Relaxed crystal structures

Ba3BiBO3 (P-421m), relaxed in r2SCAN+rVV10:
{"group": "P-42_1m", "cell": {"a": 5.576, "c": 12.637}, "sites": [["Ba", "4d", 0, 0, 0.1407], ["Ba", "2c", 0, 0.5, 0.3859], ["Bi", "2c", 0, 0.5, 0.6625], ["B", "2c", 0, 0.5, 0.044], ["O", "2c", 0, 0.5, 0.1572], ["O", "4e", 0.1548, 0.6548, 0.9954]]}

Ra3BiBO3 (P-421m), relaxed in r2SCAN+rVV10:
{"group": "P-42_1m", "cell": {"a": 5.715, "c": 13.033}, "sites": [["Ra", "4d", 0, 0, 0.1408], ["Ra", "2c", 0, 0.5, 0.3879], ["Bi", "2c", 0, 0.5, 0.6625], ["B", "2c", 0, 0.5, 0.0426], ["O", "2c", 0, 0.5, 0.1523], ["O", "4e", 0.1509, 0.6509, 0.9949]]}

Ra3BiBO3 (P63/mmc), relaxed in r2SCAN+rVV10:
{"group": "P6_3/mmc", "cell": {"a": 5.719, "c": 15.178}, "sites": [["Ra", "2b", 0, 0, 0.25], ["Ra", "4f", "1/3", "2/3", 0.6106], ["Bi", "2a", 0, 0, 0], ["B", "2c", "1/3", "2/3", 0.25], ["O", "6h", 0.4741, 0.9482, 0.25]]}

Ba3BiAlO3 (P21/m), relaxed in r2SCAN+rVV10:
{"group": "P2_1/m", "cell": {"a": 5.65, "b": 5.462, "c": 13.239, "beta": 92.09}, "sites": [["Ba", "2e", 0.2353, 0.25, 0.1715], ["Ba", "2e", 0.2978, 0.25, 0.8655], ["Ba", "2e", 0.7618, 0.25, 0.6091], ["Bi", "2e", 0.7431, 0.25, 0.3455], ["Al", "2e", 0.8098, 0.25, 0.9754], ["O", "2a", 0, 0, 0], ["O", "2e", 0.5658, 0.25, 0.049], ["O", "2e", 0.7569, 0.25, 0.8424]]}

Ba3BiAlO3 (P21/m), relaxed in r2SCAN:
{"group": "P2_1/m", "cell": {"a": 5.678, "b": 5.484, "c": 13.379, "beta": 92.04}, "sites": [["Ba", "2e", 0.2374, 0.25, 0.1706], ["Ba", "2e", 0.2988, 0.25, 0.8667], ["Ba", "2e", 0.7618, 0.25, 0.6075], ["Bi", "2e", 0.7438, 0.25, 0.3456], ["Al", "2e", 0.8109, 0.25, 0.976], ["O", "2a", 0, 0, 0], ["O", "2e", 0.5688, 0.25, 0.0496], ["O", "2e", 0.7553, 0.25, 0.8447]]}

Ra3BiBO3 (R3m), relaxed in r2SCAN+rVV10:
{"group": "R3m", "cell": {"a": 5.672, "c": 22.908}, "sites": [["Ra", "3a", 0, 0, 0.009], ["Ra", "3a", 0, 0, 0.7695], ["Ra", "3a", 0, 0, 0.5839], ["Bi", "3a", 0, 0, 0.1752], ["B", "3a", 0, 0, 0.3433], ["O", "9b", 0.1419, 0.8581, 0.344]]}

Ra3BiBO3 (Pmn21), relaxed in r2SCAN+rVV10:
{"group": "Pmn2_1", "cell": {"a": 5.761, "b": 12.702, "c": 6.047}, "sites": [["Ra", "2a", 0, 0.1427, 0.522], ["Ra", "2a", 0, 0.8539, 0.4531], ["Ra", "2a", 0, 0.3881, 0.0472], ["Bi", "2a", 0, 0.6654, -0.0433], ["B", "2a", 0, 0.0548, 0.082], ["O", "2a", 0, 0.155, 0.9811], ["O", "4b", 0.205, 0.0112, 0.1536]]}
